Relaxed structures: Fm-3m Al(100) on P21/m ZrTe3(001)

12 cells of Al(100) on 4 of ZrTe3(001), with [010] along [010]; the film is strained by −0.1% and −0.9% in the plane and +0.7% along its normal. The learned potential PET-MAD placed the film on the substrate, for up to three pairs of terminations. DFT then relaxed up to 6 Å on each side of the interface, with the rest of the substrate held and the rest of the film rigid, and the same atoms of each slab alone.

The interface (Al72Te48Zr16), relaxed in r2SCAN+rVV10:
136
Lattice="7.9433 0 0 0 11.8319 0 0 0 43.2" pbc="T T F"
Te 0.996 0.997 6.742
Te 4.968 0.997 6.742
Te 0.996 6.913 6.742
Te 4.968 6.913 6.742
Te 0.992 3.787 6.792
Te 4.964 3.787 6.792
Te 0.992 9.703 6.792
Te 4.964 9.703 6.792
Zr 2.98 2.375 8.459
Zr 6.951 2.375 8.459
Zr 2.98 8.291 8.459
Zr 6.951 8.291 8.459
Te 2.979 5.337 9.604
Te 6.951 5.337 9.604
Te 2.979 11.253 9.604
Te 6.951 11.253 9.604
Te 0.993 2.366 10.662
Te 4.965 2.366 10.662
Te 0.993 8.282 10.662
Te 4.965 8.282 10.662
Zr 0.993 5.329 11.799
Zr 4.965 5.329 11.799
Zr 0.993 11.245 11.799
Zr 4.965 11.245 11.799
Te 2.979 0.789 13.538
Te 6.95 0.789 13.538
Te 2.979 3.914 13.465
Te 6.95 3.914 13.465
Te 2.979 6.705 13.538
Te 6.95 6.705 13.538
Te 2.979 9.83 13.465
Te 6.95 9.83 13.465
Te 0.993 2.373 16.84
Te 4.965 2.373 16.84
Te 0.993 8.288 16.84
Te 4.965 8.288 16.84
Te 0.993 5.163 16.913
Te 4.965 5.163 16.913
Te 0.993 11.079 16.913
Te 4.965 11.079 16.913
Zr 2.979 3.748 18.578
Zr 6.95 3.748 18.578
Zr 2.979 9.664 18.578
Zr 6.95 9.664 18.578
Te 2.979 0.792 19.718
Te 6.951 0.792 19.717
Te 2.978 6.708 19.718
Te 6.949 6.708 19.717
Te 0.974 3.745 20.762
Te 4.946 3.745 20.762
Te 1.012 9.661 20.762
Te 4.983 9.661 20.762
Zr 0.993 0.792 21.9
Zr 4.965 0.792 21.9
Zr 0.991 6.708 21.9
Zr 4.964 6.708 21.901
Te 2.9 2.265 23.559
Te 6.872 2.265 23.559
Te 2.896 5.231 23.557
Te 6.868 5.231 23.557
Te 3.057 8.181 23.559
Te 7.028 8.181 23.56
Te 3.06 11.147 23.557
Te 7.032 11.147 23.557
Al 1.993 1.794 26.332
Al 5.965 1.794 26.332
Al 1.993 5.695 26.331
Al 5.965 5.695 26.331
Al 3.952 7.71 26.331
Al 7.924 7.71 26.331
Al 3.952 11.611 26.33
Al 7.924 11.611 26.33
Al 0.071 3.745 26.483
Al 4.043 3.745 26.483
Al 1.902 9.661 26.484
Al 5.874 9.661 26.484
Al 0.006 1.761 28.417
Al 3.978 1.761 28.417
Al 2.009 3.745 28.448
Al 5.98 3.745 28.448
Al 0.006 5.729 28.417
Al 3.978 5.729 28.417
Al 1.967 7.677 28.418
Al 5.938 7.677 28.417
Al 3.936 9.661 28.448
Al 7.907 9.661 28.448
Al 1.966 11.645 28.418
Al 5.938 11.645 28.417
Al 1.983 1.781 30.492
Al 5.954 1.781 30.492
Al 0.002 3.745 30.5
Al 3.973 3.745 30.5
Al 1.983 5.709 30.492
Al 5.954 5.71 30.492
Al 3.961 7.697 30.491
Al 7.933 7.697 30.491
Al 1.971 9.661 30.5
Al 5.942 9.661 30.5
Al 3.961 11.625 30.491
Al 7.933 11.625 30.491
Al 3.965 1.773 32.524
Al 7.937 1.773 32.524
Al 1.979 3.745 32.524
Al 5.951 3.745 32.524
Al 3.965 5.717 32.524
Al 7.937 5.717 32.524
Al 1.979 7.689 32.524
Al 5.951 7.689 32.524
Al 3.965 9.661 32.524
Al 7.937 9.661 32.524
Al 1.979 11.633 32.524
Al 5.951 11.633 32.524
Al 1.979 1.772 34.545
Al 5.95 1.772 34.545
Al 3.964 3.744 34.545
Al 7.936 3.744 34.545
Al 1.979 5.716 34.545
Al 5.95 5.716 34.545
Al 3.964 7.688 34.545
Al 7.936 7.688 34.545
Al 1.979 9.66 34.545
Al 5.95 9.66 34.545
Al 3.964 11.632 34.545
Al 7.936 11.632 34.545
Al 3.966 1.771 36.582
Al 7.938 1.771 36.582
Al 1.98 3.743 36.582
Al 5.952 3.743 36.582
Al 3.966 5.715 36.582
Al 7.938 5.715 36.582
Al 1.98 7.687 36.582
Al 5.952 7.687 36.582
Al 3.966 9.659 36.582
Al 7.938 9.659 36.582
Al 1.98 11.631 36.582
Al 5.952 11.631 36.582

The strained slab of Fm-3m Al(100) alone (Al72), relaxed in r2SCAN+rVV10:
72
Lattice="7.9433 0 0 0 11.8319 0 0 0 24" pbc="T T F"
Al 1.982 1.771 6.921
Al 5.953 1.771 6.921
Al 3.968 3.743 6.921
Al 7.939 3.743 6.921
Al 1.982 5.715 6.921
Al 5.953 5.715 6.921
Al 3.968 7.687 6.921
Al 7.939 7.687 6.921
Al 1.982 9.659 6.921
Al 5.953 9.659 6.921
Al 3.968 11.631 6.921
Al 7.939 11.631 6.921
Al 3.967 1.771 8.964
Al 7.939 1.771 8.964
Al 1.981 3.743 8.964
Al 5.953 3.743 8.964
Al 3.967 5.715 8.964
Al 7.939 5.715 8.964
Al 1.981 7.687 8.964
Al 5.953 7.687 8.964
Al 3.967 9.659 8.964
Al 7.939 9.659 8.964
Al 1.981 11.631 8.964
Al 5.953 11.631 8.964
Al 1.981 1.771 11.004
Al 5.953 1.771 11.004
Al 3.967 3.743 11.004
Al 7.938 3.743 11.004
Al 1.981 5.715 11.004
Al 5.953 5.715 11.004
Al 3.967 7.687 11.004
Al 7.938 7.687 11.004
Al 1.981 9.659 11.004
Al 5.953 9.659 11.004
Al 3.967 11.631 11.004
Al 7.938 11.631 11.004
Al 3.966 1.771 13.013
Al 7.938 1.771 13.013
Al 1.98 3.743 13.013
Al 5.952 3.743 13.013
Al 3.966 5.715 13.013
Al 7.938 5.715 13.013
Al 1.98 7.687 13.013
Al 5.952 7.687 13.013
Al 3.966 9.659 13.013
Al 7.938 9.659 13.013
Al 1.98 11.631 13.013
Al 5.952 11.631 13.013
Al 1.98 1.77 15.034
Al 5.951 1.77 15.034
Al 3.965 3.743 15.034
Al 7.937 3.743 15.034
Al 1.98 5.715 15.034
Al 5.951 5.715 15.034
Al 3.965 7.686 15.034
Al 7.937 7.686 15.034
Al 1.98 9.658 15.034
Al 5.951 9.658 15.034
Al 3.965 11.63 15.034
Al 7.937 11.63 15.034
Al 3.967 1.769 17.071
Al 7.939 1.769 17.071
Al 1.981 3.741 17.071
Al 5.953 3.741 17.071
Al 3.967 5.713 17.071
Al 7.939 5.713 17.071
Al 1.981 7.685 17.071
Al 5.953 7.685 17.071
Al 3.967 9.657 17.071
Al 7.939 9.657 17.071
Al 1.981 11.629 17.071
Al 5.953 11.629 17.071
